Relaxed structures from a DFT study of an O vacancy holding one H in amorphous In-Ga-Zn oxide (In:Ga:Zn = 2:1:1)

They can include metastable forms and reference structures, such as a clean host or a free molecule. Learned potentials proposed many of the starting structures, and made any amorphous part.

A periodic cell (Ga18HIn36O98Zn18, charge +1), relaxed in r2SCAN:
171
Lattice="13.0108 0 0 0 13.0108 0 0 0 13.0108" pbc="T T T"
In 12.251 0.625 0.206
O 7.499 3.379 0.232
O 5.843 10.382 0.219
Zn 5.202 6.318 0.369
O 8.88 6.956 0.42
Zn 8.026 5.206 0.457
O 11.644 6.891 0.529
Zn 10.453 11.087 0.698
O 12.797 4.095 0.754
In 1.336 10.678 0.818
Ga 7.274 1.739 1.006
Zn 4.425 3.188 0.954
Ga 0.165 5.859 1.149
O 6.353 7.686 1.168
O 3.255 9.75 1.297
Zn 10.996 3.46 1.363
Zn 2.39 7.839 1.444
Zn 1.023 2.761 1.596
O 9.615 4.776 1.635
O 4.791 4.931 1.592
O 0.567 8.793 1.562
O 5.545 1.609 1.737
O 12.347 11.191 1.828
In 3.515 0.429 2.039
O 2.913 2.455 2
O 12.953 1.083 2.059
Zn 5.992 10.659 2.119
In 10.235 6.861 2.183
O 1.625 6.227 2.254
O 9.791 11.978 2.439
O 8.191 1.746 2.623
O 10.369 8.991 2.6
O 1.937 11.88 2.553
Zn 12.246 9.448 2.82
Ga 0.137 12.483 2.856
O 12.008 5.89 2.994
O 4.765 12.003 2.993
Zn 9.83 0.776 3.13
In 7.023 7.813 3.103
O 7.613 10.011 3.139
O 10.7 2.672 3.194
In 8.769 3.801 3.249
Ga 5.213 4.904 3.369
O 5.237 9.319 3.448
In 3.299 10.311 3.397
Ga 9.419 10.408 3.358
O 0.934 3.472 3.467
Zn 6.345 2.026 3.552
O 6.742 3.92 3.602
O 8.604 6.505 3.556
O 5.458 6.637 3.939
O 2.645 8.257 3.875
In 0.725 6.936 3.956
Ga 2.529 2.826 4.094
In 12.105 4.045 4.168
O 2.987 0.96 4.266
O 3.983 4.014 4.436
O 12.885 8.736 4.577
O 12.919 12.355 4.635
Ga 4.154 7.694 4.718
Ga 6.388 9.844 4.876
O 9.599 4.334 5.138
In 4.704 12.812 5.072
O 9.662 0.641 5.219
O 6.351 1.176 5.24
O 9.894 10.645 5.171
Zn 1.747 12.694 5.248
Ga 8.843 6.09 5.365
O 7.605 8.552 5.405
O 3.208 11.255 5.374
O 12.944 5.668 5.599
O 6.352 11.488 5.606
O 5.011 8.93 5.905
In 11.315 12.073 5.881
O 12.072 2.961 6.007
O 2.112 3.097 6.034
In 7.883 12.813 6.006
In 10.128 2.48 6.173
O 10.111 7.142 6.164
O 3.95 6.565 6.277
Ga 0.374 9.132 6.278
O 7.342 5.88 6.37
In 3.66 4.514 6.509
H 5.942 3.648 6.599
In 9.049 9.318 6.711
Ga 11.682 6.477 6.79
O 2.098 8.957 6.886
O 1.202 0.128 7.028
O 4.225 0.538 7.044
O 12.49 10.599 7.042
In 0.454 4.073 7.119
In 5.962 7.362 7.095
In 3.852 10.169 7.188
In 5.609 2.015 7.365
O 12.72 7.833 7.478
O 8.764 11.489 7.516
O 11.161 0.317 7.625
In 2.51 1.586 7.623
O 7.189 0.683 7.867
O 9.022 2.979 7.859
O 2.083 5.358 7.899
In 7.253 4.638 8.032
In 2.763 7.335 8.056
O 3.857 3.181 8.239
O 11.82 5.182 8.184
O 7.309 8.537 8.235
In 0.8 11.672 8.373
O 4.533 8.46 8.498
O 9.951 8.771 8.475
O 5.682 5.865 8.619
O 5.421 10.947 8.615
O 1.024 2.672 8.66
Ga 10.013 12.315 8.664
Zn 12.472 1.415 8.89
O 2.741 10.939 8.876
Zn 7.135 11.956 8.871
In 11.897 9.056 8.979
Ga 8.112 1.845 9.099
Zn 8.68 7.414 9.105
O 6.525 2.93 9.216
O 8.739 5.525 9.194
In 10.2 4.071 9.438
Ga 6.105 9.312 9.463
In 2.587 4.183 9.638
O 10.86 11.06 9.68
O 8.961 0.311 9.815
O 0.395 10.178 9.812
Zn 12.628 5.945 9.931
Ga 4.217 11.733 9.875
O 0.236 12.963 9.929
O 2.121 7.819 10.016
O 3.341 0.441 10.063
O 11.351 2.427 10.069
O 7.585 10.593 10.238
Zn 5.441 6.498 10.427
Ga 2.135 9.658 10.388
O 0.876 4.707 10.65
O 11.925 7.622 10.59
O 8.636 2.87 10.658
O 5.783 12.572 10.737
O 3.675 5.572 10.779
In 9.565 9.979 10.907
O 8.912 7.997 10.982
O 11.084 4.995 11.116
O 5.927 8.359 11.059
O 3.775 10.368 11.142
Zn 12.239 11.442 11.139
In 6.701 3.676 11.296
In 1.74 0.388 11.409
Ga 2.536 6.784 11.552
In 4.699 0.997 11.682
In 9.594 1.259 11.658
In 12.508 3.446 11.65
O 6.532 5.66 11.942
In 10.316 6.728 11.87
O 4.842 2.952 12.02
O 1.534 9.457 12.127
In 7.119 11.629 12.093
O 11.32 9.904 12.234
O 10.717 12.572 12.288
O 0.766 1.935 12.361
In 12.801 8.396 12.493
O 0.556 12.095 12.504
In 7.472 8.395 12.594
O 7.744 0.556 12.684
O 1.098 6.659 12.651
Ga 4.282 9.464 12.708
O 3.762 7.61 12.8
O 8.612 10.301 12.813
O 10.941 2.282 12.877
O 3.32 0.153 12.957

A periodic cell (Ga18HIn36O98Zn18, charge +1), relaxed in HSE06:
171
Lattice="13.0108 0 0 0 13.0108 0 0 0 13.0108" pbc="T T T"
In 12.24 0.645 0.176
O 7.523 3.337 0.215
O 5.792 10.419 0.25
Zn 8.031 5.18 0.432
Zn 5.202 6.323 0.378
O 8.9 6.929 0.38
O 11.646 6.891 0.525
O 12.79 4.096 0.735
Zn 10.475 11.099 0.727
In 1.31 10.682 0.837
Ga 7.262 1.719 1.014
Zn 4.433 3.175 0.962
Ga 0.152 5.855 1.154
O 6.383 7.679 1.152
Zn 10.981 3.456 1.339
O 3.218 9.745 1.316
Zn 2.349 7.832 1.406
Zn 1.018 2.749 1.578
O 9.599 4.775 1.635
O 4.774 4.929 1.589
O 0.544 8.799 1.556
O 5.545 1.593 1.748
O 12.346 11.187 1.857
O 12.937 1.075 2.026
O 2.912 2.439 2.009
In 3.505 0.417 2.063
Zn 5.991 10.676 2.145
In 10.222 6.856 2.17
O 1.599 6.238 2.27
O 9.789 11.967 2.462
O 8.189 1.747 2.623
O 10.362 8.979 2.612
O 1.926 11.876 2.571
Zn 12.236 9.44 2.836
Ga 0.13 12.496 2.855
O 11.992 5.885 2.985
O 4.743 12.002 3.017
In 7.006 7.831 3.092
Zn 9.805 0.768 3.161
O 10.698 2.691 3.188
In 8.759 3.793 3.228
O 7.611 10.009 3.15
O 0.934 3.46 3.444
Ga 5.209 4.913 3.361
In 3.296 10.304 3.411
Ga 9.416 10.397 3.372
O 8.588 6.541 3.537
O 5.239 9.325 3.468
Zn 6.348 2.032 3.562
O 6.735 3.925 3.563
O 5.447 6.649 3.919
O 2.649 8.27 3.909
In 0.712 6.944 3.957
Ga 2.534 2.827 4.063
In 12.123 4.042 4.138
O 2.988 0.966 4.281
O 3.984 4.016 4.435
O 12.905 8.737 4.587
O 12.904 12.406 4.632
Ga 4.163 7.703 4.73
Ga 6.391 9.85 4.894
O 9.514 4.328 5.117
In 4.704 12.813 5.09
O 9.64 0.665 5.249
O 6.347 1.165 5.239
O 9.925 10.648 5.177
Zn 1.745 12.675 5.249
Ga 8.819 6.104 5.342
O 7.623 8.581 5.413
O 3.223 11.251 5.391
O 12.948 5.681 5.581
O 6.361 11.5 5.602
O 5.025 8.929 5.923
In 11.336 12.064 5.894
O 12.029 3.014 5.99
O 2.077 3.137 5.998
In 7.872 12.83 6.031
In 10.089 2.53 6.131
O 10.12 7.12 6.116
O 3.964 6.569 6.283
Ga 0.392 9.129 6.289
O 7.336 5.906 6.372
In 3.613 4.545 6.474
H 6.072 3.616 6.601
In 9.058 9.336 6.698
Ga 11.682 6.493 6.769
O 2.112 8.945 6.9
O 1.234 0.125 7.038
O 4.226 0.592 7.037
O 12.539 10.612 7.03
In 0.426 4.093 7.105
In 5.97 7.367 7.116
In 3.855 10.154 7.205
In 5.62 2.037 7.379
In 2.502 1.637 7.534
O 12.712 7.844 7.474
O 8.759 11.496 7.519
O 11.2 0.247 7.644
O 7.18 0.688 7.886
O 9.043 2.969 7.857
O 2.067 5.386 7.879
In 7.258 4.646 8.023
In 2.778 7.341 8.067
O 3.854 3.227 8.178
O 11.827 5.202 8.164
O 7.317 8.541 8.239
O 9.986 8.741 8.405
In 0.818 11.679 8.381
O 4.54 8.455 8.503
O 1.045 2.693 8.616
O 5.71 5.874 8.625
O 5.419 10.938 8.64
Ga 10.018 12.294 8.674
Zn 12.496 1.409 8.887
O 2.743 10.925 8.886
Zn 7.135 11.954 8.886
In 11.894 9.052 8.985
Ga 8.13 1.849 9.094
Zn 8.705 7.419 9.089
O 6.543 2.941 9.227
O 8.758 5.519 9.158
In 10.201 4.071 9.431
Ga 6.126 9.306 9.469
In 2.573 4.204 9.595
O 10.839 11.025 9.697
O 8.987 0.319 9.811
O 0.39 10.177 9.801
Zn 12.625 5.944 9.909
Ga 4.214 11.709 9.904
O 0.247 12.955 9.935
O 11.402 2.48 10.024
O 2.13 7.819 10.021
O 3.341 0.399 10.125
O 7.597 10.6 10.255
Zn 5.452 6.477 10.434
Ga 2.124 9.652 10.397
O 0.884 4.713 10.639
O 11.947 7.63 10.596
O 8.647 2.849 10.66
O 3.662 5.563 10.761
O 5.771 12.55 10.778
O 8.961 8.007 10.964
O 5.976 8.336 11.048
In 9.564 9.994 10.96
O 11.086 5.006 11.097
Zn 12.245 11.423 11.142
O 3.767 10.342 11.155
In 6.702 3.639 11.299
In 1.73 0.375 11.428
Ga 2.541 6.777 11.548
In 12.51 3.455 11.627
In 4.679 0.953 11.723
In 9.546 1.235 11.689
O 6.528 5.615 11.947
In 10.344 6.733 11.857
O 4.873 2.897 12.037
O 1.506 9.483 12.132
In 7.096 11.594 12.113
O 0.752 1.936 12.337
O 11.319 9.906 12.258
O 10.703 12.575 12.305
In 12.801 8.398 12.502
O 0.54 12.1 12.522
In 7.496 8.352 12.571
O 7.741 0.511 12.716
O 1.124 6.679 12.678
Ga 4.254 9.482 12.744
O 10.928 2.284 12.841
O 3.767 7.62 12.79
O 8.575 10.263 12.826
O 3.294 0.15 12.995

A periodic cell (Ga18In36O99Zn18), relaxed in r2SCAN:
171
Lattice="13.0108 0 0 0 13.0108 0 0 0 13.0108" pbc="T T T"
In 12.254 0.612 0.187
O 7.517 3.389 0.206
O 5.859 10.403 0.195
Zn 5.212 6.329 0.335
Zn 8.034 5.216 0.443
O 8.895 6.968 0.396
O 11.65 6.888 0.504
O 12.801 4.091 0.733
Zn 10.461 11.078 0.668
In 1.356 10.672 0.788
Zn 4.421 3.199 0.927
Ga 7.279 1.753 0.989
Ga 0.178 5.859 1.108
O 6.364 7.693 1.143
O 3.275 9.768 1.268
Zn 11.002 3.461 1.353
O 4.75 4.957 1.537
Zn 2.429 7.85 1.467
O 0.59 8.786 1.535
Zn 1.022 2.757 1.585
O 9.63 4.789 1.612
O 5.55 1.623 1.709
O 12.365 11.18 1.798
In 3.532 0.44 2.011
O 12.946 1.078 2.04
O 2.908 2.452 1.952
Zn 6.021 10.694 2.093
O 1.633 6.221 2.216
In 10.249 6.871 2.16
O 9.822 11.99 2.411
O 1.95 11.882 2.522
O 8.209 1.765 2.598
O 10.393 9.002 2.565
Zn 12.273 9.443 2.798
Ga 0.151 12.475 2.827
O 12.02 5.899 2.978
O 4.777 12.014 2.965
Zn 9.833 0.786 3.111
In 7.033 7.841 3.082
O 7.641 10.042 3.088
O 10.704 2.689 3.188
In 8.77 3.822 3.227
Ga 5.19 4.929 3.313
Ga 9.442 10.42 3.331
O 5.27 9.348 3.412
In 3.33 10.319 3.366
Zn 6.35 2.067 3.548
O 0.931 3.445 3.461
O 6.734 3.952 3.46
O 8.616 6.526 3.523
O 2.68 8.244 3.812
O 5.47 6.654 3.901
In 0.753 6.925 3.929
Ga 2.544 2.845 4.088
In 12.114 4.058 4.147
O 2.995 0.969 4.234
O 3.914 4.097 4.334
O 12.926 8.733 4.547
O 12.933 12.344 4.604
Ga 4.158 7.672 4.715
Ga 6.393 9.864 4.856
O 9.586 4.356 5.116
O 9.934 10.644 5.138
In 4.714 12.826 5.056
O 9.68 0.645 5.201
O 6.374 1.118 5.157
Zn 1.766 12.694 5.213
Ga 8.874 6.135 5.336
O 7.645 8.605 5.347
O 3.215 11.248 5.333
O 12.992 5.673 5.577
O 6.344 11.479 5.634
O 5.02 8.935 5.872
In 11.333 12.078 5.856
O 12.081 2.994 5.983
O 2.204 3.095 6.043
In 7.874 12.837 5.976
In 10.134 2.501 6.135
O 10.193 7.174 6.067
O 3.962 6.565 6.258
Ga 0.396 9.124 6.256
O 7.435 6.038 6.411
In 3.852 4.456 6.503
O 5.803 3.684 6.584
In 9.069 9.329 6.68
Ga 11.714 6.474 6.762
O 2.123 8.941 6.848
O 1.183 0.096 6.986
O 4.171 0.459 7.04
O 12.491 10.579 7.017
In 0.521 4.084 7.08
In 5.955 7.385 7.093
In 3.858 10.182 7.159
O 12.755 7.823 7.462
O 8.777 11.483 7.477
O 11.176 0.291 7.612
In 2.457 1.565 7.623
In 5.507 1.921 7.569
O 9.043 2.935 7.836
O 7.19 0.656 7.861
In 7.153 4.611 7.919
O 2.168 5.314 7.896
In 2.789 7.307 8.021
O 11.828 5.186 8.153
O 7.307 8.567 8.223
O 3.779 3.015 8.436
O 9.953 8.718 8.435
In 0.79 11.662 8.354
O 4.527 8.488 8.477
O 0.929 2.651 8.6
O 5.67 5.914 8.633
O 5.419 10.952 8.604
Ga 10.013 12.303 8.64
Zn 7.147 11.931 8.832
Zn 12.431 1.41 8.87
In 11.894 9.038 8.947
O 2.734 10.927 8.855
Zn 8.646 7.364 9.05
Ga 8.123 1.836 9.083
O 8.669 5.473 9.132
O 6.524 2.87 9.269
In 10.17 4.066 9.402
Ga 6.095 9.314 9.45
O 10.853 11.03 9.644
In 2.601 4.178 9.672
O 8.972 0.297 9.797
O 0.388 10.162 9.787
Zn 12.624 5.927 9.901
Ga 4.216 11.725 9.862
O 0.224 12.953 9.908
O 3.333 0.409 10.05
O 2.14 7.811 9.985
O 11.314 2.406 10.076
O 7.589 10.596 10.22
Zn 5.445 6.503 10.431
Ga 2.139 9.649 10.351
O 8.655 2.869 10.643
O 0.858 4.676 10.622
O 11.928 7.61 10.564
O 5.781 12.579 10.724
O 3.682 5.574 10.818
O 8.9 7.975 10.937
In 9.56 9.954 10.871
O 11.069 4.99 11.079
O 5.911 8.382 11.063
O 3.775 10.363 11.121
Zn 12.234 11.432 11.11
In 6.72 3.685 11.274
In 1.736 0.376 11.388
Ga 2.547 6.81 11.545
In 4.692 1.015 11.644
In 9.616 1.265 11.627
In 12.488 3.431 11.627
In 10.319 6.728 11.841
O 6.555 5.672 11.928
O 4.854 2.963 12.004
O 1.539 9.448 12.093
In 7.136 11.648 12.067
O 11.319 9.889 12.204
O 0.756 1.923 12.33
O 10.73 12.563 12.254
In 12.809 8.392 12.466
O 0.557 12.08 12.48
O 1.082 6.643 12.598
In 7.482 8.399 12.572
O 7.77 0.562 12.674
Ga 4.31 9.469 12.681
O 3.762 7.626 12.799
O 8.623 10.299 12.781
O 3.323 0.156 12.928
O 10.944 2.272 12.88

A periodic cell (Ga18HIn36O98Zn18, net moment 1 μB), relaxed in r2SCAN:
171
Lattice="13.0108 0 0 0 13.0108 0 0 0 13.0108" pbc="T T T"
O 7.322 3.421 0.122
In 12.218 0.616 0.153
O 5.857 10.427 0.218
Zn 8.037 5.203 0.296
Zn 5.176 6.354 0.265
O 8.934 6.955 0.333
O 11.679 6.839 0.462
Zn 4.314 3.208 0.619
In 1.334 10.711 0.732
Zn 10.552 11.093 0.706
O 5.391 1.381 0.838
O 12.837 4.078 0.79
Ga 7.206 1.755 0.895
O 6.389 7.607 1.149
Ga 0.233 5.864 1.209
O 3.264 9.878 1.189
O 4.549 4.938 1.336
O 0.603 8.816 1.432
Zn 11.066 3.397 1.508
O 9.621 4.733 1.464
Zn 2.433 7.92 1.48
Zn 1.042 2.713 1.61
O 2.937 2.392 1.744
In 3.534 0.41 1.872
O 12.308 11.143 1.87
O 12.824 1.088 2.05
In 10.3 6.732 2.15
Zn 6.036 10.58 2.115
O 1.746 6.238 2.253
O 8.295 1.79 2.365
O 9.641 11.744 2.375
O 1.91 11.94 2.474
O 10.419 8.812 2.631
Zn 12.316 9.296 2.768
Ga 0.104 12.485 2.836
O 12.153 5.924 2.917
O 4.82 12.039 2.884
In 8.602 3.812 3.013
Zn 9.296 0.414 3.113
Ga 4.975 4.873 3.098
In 6.997 7.638 3.111
O 6.523 3.88 3.205
O 7.613 9.773 3.164
Ga 9.414 10.184 3.337
In 3.324 10.441 3.297
O 5.208 9.301 3.405
O 10.614 3.105 3.496
O 0.988 3.364 3.492
O 8.567 6.28 3.546
O 2.651 8.456 3.581
O 5.295 6.574 3.781
In 1.142 6.851 4.138
O 3.027 0.934 4.177
Ga 2.532 2.746 4.216
In 12.262 4.239 4.234
O 3.972 3.949 4.333
Ga 4.051 7.731 4.533
O 12.923 8.552 4.49
O 12.948 12.304 4.623
Zn 6.525 2.907 4.83
Ga 6.336 9.732 4.857
O 6.566 1.017 4.963
In 4.806 12.856 4.968
O 9.675 0.515 5.108
O 9.816 10.57 5.128
O 8.45 3.823 5.215
Zn 1.811 12.677 5.201
O 3.311 11.289 5.308
Ga 8.785 5.766 5.363
O 7.486 8.361 5.495
O 10.569 5.831 5.568
O 2.919 6.635 5.593
O 6.379 11.382 5.583
O 0.257 5.562 5.653
In 10.106 2.538 5.766
O 4.885 8.842 5.834
In 11.264 12.036 5.789
O 12.049 3.049 6.012
In 7.855 12.796 6.038
O 2.275 3.038 6.117
Ga 0.237 9.116 6.156
H 5.842 3.263 6.311
In 3.644 4.727 6.335
O 5.563 5.537 6.666
In 8.839 9.503 6.745
Ga 11.84 6.255 6.762
O 1.928 9.164 6.843
O 12.305 10.5 6.944
O 1.302 0.029 6.992
O 4.285 0.522 6.965
In 0.593 3.92 7.167
In 5.898 7.555 7.229
In 3.794 10.16 7.156
O 12.778 7.722 7.386
O 8.753 11.537 7.497
O 11.306 0.089 7.645
In 5.502 2.027 7.623
In 2.558 1.442 7.794
O 9.41 2.722 7.753
In 7.266 4.858 7.778
O 7.162 0.755 7.897
In 2.389 7.37 7.857
O 10.014 8.275 7.902
O 2.257 5.289 7.961
O 12.083 5.108 8.244
O 7.307 8.889 8.172
In 0.681 11.571 8.236
O 4.252 8.298 8.329
O 3.856 3.058 8.414
O 9.102 5.478 8.539
O 0.976 2.503 8.676
O 5.407 10.955 8.665
Ga 10.034 12.262 8.66
In 11.74 8.929 8.839
O 2.682 10.936 8.846
Zn 12.409 1.331 8.885
Ga 8.263 1.94 8.956
O 6.686 3.208 8.968
O 6.661 6.477 8.973
Zn 8.577 7.327 9.017
Zn 7.062 12.211 9.079
In 10.38 4.011 9.23
Ga 6.358 9.577 9.588
O 0.288 10.065 9.649
O 10.74 10.825 9.568
O 9.002 0.332 9.743
In 2.795 4.175 9.781
O 1.989 7.784 9.945
Ga 4.157 11.741 9.869
O 0.188 12.824 9.87
O 3.317 0.443 9.971
Zn 12.782 5.924 9.977
O 11.343 2.34 10.149
Ga 2.071 9.64 10.263
O 7.688 10.77 10.304
Zn 5.481 6.706 10.453
O 11.924 7.59 10.524
O 8.599 2.898 10.574
O 0.997 4.623 10.674
O 3.806 5.743 10.742
O 8.961 8.012 10.842
O 5.77 12.604 10.76
O 11.113 4.96 11.006
Zn 12.261 11.342 11.046
In 6.633 3.732 11.148
O 5.978 8.555 11.075
In 9.594 10.008 11.069
O 3.742 10.352 11.066
In 1.68 0.344 11.308
Ga 2.561 6.873 11.509
In 9.656 1.322 11.575
O 4.641 3.044 11.579
In 12.517 3.454 11.687
In 4.668 0.991 11.801
In 10.359 6.698 11.791
O 6.578 5.719 11.889
O 1.477 9.51 12.001
In 7.152 11.708 12.193
O 10.702 12.531 12.194
O 0.735 1.885 12.3
O 11.354 9.883 12.258
In 12.836 8.345 12.439
O 0.472 12.079 12.459
O 7.905 0.566 12.648
O 1.137 6.626 12.613
In 7.51 8.37 12.604
Ga 4.287 9.559 12.644
O 3.781 7.708 12.745
O 3.18 12.979 12.813
O 10.927 2.294 12.942
O 8.583 10.251 12.888

A periodic cell (Ga18HIn36O98Zn18, net moment 1 μB), relaxed in HSE06:
171
Lattice="13.0108 0 0 0 13.0108 0 0 0 13.0108" pbc="T T T"
In 12.22 0.644 0.136
O 7.336 3.385 0.124
O 5.811 10.474 0.238
Zn 8.035 5.173 0.294
Zn 5.181 6.362 0.268
O 8.949 6.915 0.295
O 11.675 6.836 0.449
Zn 4.334 3.192 0.633
Zn 10.577 11.104 0.716
O 5.394 1.347 0.844
O 12.85 4.074 0.769
In 1.303 10.714 0.75
Ga 7.204 1.718 0.885
O 6.423 7.601 1.136
Ga 0.218 5.862 1.205
O 3.23 9.899 1.197
O 4.573 4.933 1.335
O 0.578 8.822 1.422
Zn 11.069 3.416 1.48
O 9.596 4.721 1.488
Zn 2.403 7.935 1.483
Zn 1.048 2.718 1.631
O 2.944 2.38 1.753
In 3.531 0.405 1.878
O 12.311 11.141 1.903
O 12.83 1.085 2.027
In 10.286 6.718 2.135
Zn 6.03 10.597 2.128
O 1.71 6.253 2.262
O 8.277 1.745 2.367
O 9.634 11.717 2.377
O 1.903 11.947 2.487
O 10.413 8.79 2.631
Zn 12.308 9.276 2.783
Ga 0.102 12.499 2.841
O 12.113 5.885 2.886
O 4.8 12.049 2.907
In 8.616 3.743 3.006
Zn 9.293 0.383 3.13
Ga 5.008 4.886 3.087
In 7.005 7.654 3.099
O 6.553 3.9 3.219
O 7.61 9.768 3.174
Ga 9.415 10.162 3.341
In 3.318 10.461 3.303
O 5.204 9.314 3.413
O 10.63 3.079 3.476
O 1.002 3.359 3.512
O 8.571 6.326 3.544
O 2.66 8.479 3.563
O 5.31 6.593 3.761
O 3.027 0.94 4.197
Ga 2.555 2.751 4.221
In 12.264 4.234 4.21
In 1.173 6.86 4.15
O 3.991 3.958 4.306
Ga 4.071 7.765 4.501
O 12.951 8.538 4.498
O 12.926 12.361 4.628
Zn 6.527 2.922 4.841
Ga 6.333 9.749 4.863
O 6.543 1.037 5
In 4.794 12.867 4.99
O 9.656 0.512 5.124
O 9.852 10.541 5.124
O 8.479 3.808 5.19
Zn 1.801 12.683 5.214
Ga 8.794 5.749 5.328
O 3.307 11.289 5.322
O 2.93 6.648 5.529
O 7.477 8.395 5.514
O 0.266 5.559 5.632
O 10.567 5.832 5.567
O 6.385 11.408 5.559
In 10.118 2.527 5.756
O 4.881 8.855 5.832
In 11.261 12.02 5.793
O 12.046 3.069 5.985
O 2.329 3.078 6.126
In 7.83 12.824 6.065
Ga 0.239 9.094 6.172
H 5.82 3.303 6.337
In 3.655 4.787 6.261
O 5.558 5.563 6.674
Ga 11.851 6.24 6.741
In 8.837 9.52 6.743
O 1.936 9.106 6.844
O 12.342 10.507 6.93
O 1.338 0.011 7.02
O 4.29 0.566 6.968
In 0.606 3.915 7.127
In 5.916 7.582 7.215
In 3.771 10.143 7.157
O 12.734 7.722 7.385
O 8.766 11.55 7.465
O 11.312 0.055 7.645
In 5.488 2.066 7.641
O 9.434 2.706 7.745
In 2.558 1.443 7.814
In 7.259 4.888 7.789
O 7.141 0.776 7.922
O 2.306 5.302 7.929
In 2.428 7.369 7.894
O 10.002 8.316 7.912
O 12.099 5.096 8.217
O 7.307 8.911 8.166
O 4.268 8.298 8.313
In 0.67 11.575 8.251
O 0.945 2.5 8.614
O 3.842 2.965 8.556
O 9.099 5.465 8.551
O 5.394 10.953 8.68
Ga 10.024 12.251 8.656
In 11.73 8.927 8.847
O 2.668 10.905 8.845
Zn 12.403 1.323 8.887
Ga 8.274 1.95 8.947
O 6.698 3.24 8.956
O 6.669 6.508 8.954
Zn 8.589 7.337 9.006
Zn 7.024 12.249 9.122
In 10.399 4.013 9.2
Ga 6.377 9.589 9.587
O 0.273 10.061 9.641
O 10.726 10.821 9.578
O 9.012 0.339 9.73
In 2.789 4.215 9.761
Ga 4.141 11.713 9.881
O 0.185 12.817 9.88
O 3.297 0.393 10.007
Zn 12.773 5.918 9.957
O 2.004 7.789 9.957
O 11.338 2.357 10.133
Ga 2.05 9.639 10.272
O 7.694 10.789 10.301
Zn 5.502 6.702 10.45
O 11.933 7.592 10.523
O 8.574 2.866 10.581
O 0.995 4.618 10.65
O 3.802 5.755 10.742
O 8.99 8.011 10.835
O 5.754 12.587 10.785
O 11.119 4.962 10.982
O 6.015 8.553 11.065
In 9.587 10.007 11.075
O 3.723 10.335 11.076
Zn 12.253 11.34 11.056
In 6.638 3.701 11.16
In 1.671 0.323 11.325
Ga 2.571 6.887 11.525
In 9.642 1.31 11.576
O 4.685 3.007 11.615
In 12.516 3.452 11.662
In 4.651 0.968 11.813
In 10.377 6.692 11.774
O 6.573 5.688 11.881
O 1.443 9.531 12.004
In 7.138 11.682 12.197
O 10.706 12.545 12.213
O 0.719 1.88 12.256
O 11.342 9.884 12.261
In 12.829 8.346 12.44
O 0.458 12.084 12.481
O 7.908 0.527 12.649
O 1.144 6.639 12.619
In 7.533 8.327 12.577
Ga 4.262 9.584 12.671
O 3.785 7.725 12.755
O 3.163 12.991 12.832
O 10.92 2.303 12.915
O 8.545 10.212 12.865
